Relaxed surfaces of KS2Hf3C3Ta (R3m)

Miller indices refer to the conventional cell with roughly a = 3.4 Å, c = 46.4 Å. A slab's termination, or an adsorbate's site, needn't be the most stable one. Unless it was free, the lattice is the bulk crystal's, which may come from another functional.

A (0001) slab (6 C, 6 Hf, 2 K, 4 S and 2 Ta atoms), relaxed in r2SCAN with the first 14 atoms held:
20
Lattice="3.375 0 0 0 5.8456 0 0 0 31.0503" pbc="T T F"
Hf 1.687 0.974 11.779
Hf 0 3.897 11.779
C 0 0 12.957
C 1.687 2.923 12.957
Ta 0 1.949 14.239
Ta 1.687 4.871 14.239
C 1.687 0.974 15.445
C 0 3.897 15.445
Hf 0 0 16.691
Hf 1.687 2.923 16.691
C 0 1.949 18.123
C 1.687 4.871 18.123
Hf 1.687 0.974 19.277
Hf 0 3.897 19.277
K 0 0.003 7.956
S 0 1.973 10.128
S 1.687 4.85 10.131
S 1.687 2.947 20.933
S 0 5.82 20.937
K 0 1.945 23.081

A (0001) slab with O added as an adsorbate (12 C, 12 Hf, 4 K, 1 O, 8 S and 4 Ta atoms), relaxed in r2SCAN with the first 34 atoms held:
41
Lattice="3.375 5.8456 0 -3.375 5.8456 0 0 0 31.0503" pbc="T T F"
K 0 0.003 6.706
K 0 5.848 6.706
S 0 1.973 8.878
S -1.687 4.85 8.881
S 1.687 4.85 8.881
S 0 7.818 8.878
Hf 0 3.897 10.529
Hf -1.687 6.82 10.529
Hf 1.687 6.82 10.529
Hf 0 9.743 10.529
C 0 0 11.707
C -1.687 2.923 11.707
C 1.687 2.923 11.707
C 0 5.846 11.707
Ta 0 1.949 12.989
Ta -1.687 4.871 12.989
Ta 1.687 4.871 12.989
Ta 0 7.794 12.989
C 0 3.897 14.195
C -1.687 6.82 14.195
C 1.687 6.82 14.195
C 0 9.743 14.195
Hf 0 0 15.441
Hf -1.687 2.923 15.441
Hf 1.687 2.923 15.441
Hf 0 5.846 15.441
C 0 1.949 16.873
C -1.687 4.871 16.873
C 1.687 4.871 16.873
C 0 7.794 16.873
Hf 0 3.897 18.027
Hf -1.687 6.82 18.027
Hf 1.687 6.82 18.027
Hf 0 9.743 18.027
S 0 0.062 19.705
S 0 5.782 19.68
S -1.665 8.773 19.679
S 1.665 8.773 19.679
O 0 0.308 21.269
K 0 7.566 21.855
K 0 2.933 22.005

A (0001) slab (12 C, 12 Hf, 4 K, 8 S and 4 Ta atoms), relaxed in r2SCAN with the first 34 atoms held:
40
Lattice="3.375 5.8456 0 -3.375 5.8456 0 0 0 31.0503" pbc="T T F"
K 0 0.003 6.706
K 0 5.848 6.706
S 0 1.973 8.878
S -1.687 4.85 8.881
S 1.687 4.85 8.881
S 0 7.818 8.878
Hf 0 3.897 10.529
Hf -1.687 6.82 10.529
Hf 1.687 6.82 10.529
Hf 0 9.743 10.529
C 0 0 11.707
C -1.687 2.923 11.707
C 1.687 2.923 11.707
C 0 5.846 11.707
Ta 0 1.949 12.989
Ta -1.687 4.871 12.989
Ta 1.687 4.871 12.989
Ta 0 7.794 12.989
C 0 3.897 14.195
C -1.687 6.82 14.195
C 1.687 6.82 14.195
C 0 9.743 14.195
Hf 0 0 15.441
Hf -1.687 2.923 15.441
Hf 1.687 2.923 15.441
Hf 0 5.846 15.441
C 0 1.949 16.873
C -1.687 4.871 16.873
C 1.687 4.871 16.873
C 0 7.794 16.873
Hf 0 3.897 18.027
Hf -1.687 6.82 18.027
Hf 1.687 6.82 18.027
Hf 0 9.743 18.027
S 0 0 19.689
S -1.681 2.926 19.681
S 1.681 2.926 19.681
S 0 5.838 19.681
K 0 3.905 21.91
K 0 7.799 21.856

A (0001) slab (12 C, 12 Hf, 4 K, 8 S and 4 Ta atoms), relaxed in r2SCAN with the first 34 atoms held:
40
Lattice="3.375 5.8456 0 -3.375 5.8456 0 0 0 31.0503" pbc="T T F"
K 0 1.945 6.719
K 0 7.791 6.719
S -1.687 2.947 8.868
S 1.687 2.947 8.868
S 0 5.82 8.863
S 0 11.666 8.863
Hf 0 3.897 10.523
Hf -1.687 6.82 10.523
Hf 1.687 6.82 10.523
Hf 0 9.743 10.523
C 0 1.949 11.677
C -1.687 4.871 11.677
C 1.687 4.871 11.677
C 0 7.794 11.677
Hf 0 0 13.109
Hf -1.687 2.923 13.109
Hf 1.687 2.923 13.109
Hf 0 5.846 13.109
C 0 3.897 14.355
C -1.687 6.82 14.355
C 1.687 6.82 14.355
C 0 9.743 14.355
Ta 0 1.949 15.561
Ta -1.687 4.871 15.561
Ta 1.687 4.871 15.561
Ta 0 7.794 15.561
C 0 0 16.843
C -1.687 2.923 16.843
C 1.687 2.923 16.843
C 0 5.846 16.843
Hf 0 3.897 18.021
Hf -1.687 6.82 18.021
Hf 1.687 6.82 18.021
Hf 0 9.743 18.021
S 0 1.949 19.673
S -1.692 4.869 19.667
S 1.692 4.869 19.667
S 0 7.803 19.667
K 0 5.854 21.867
K 0 9.754 21.927
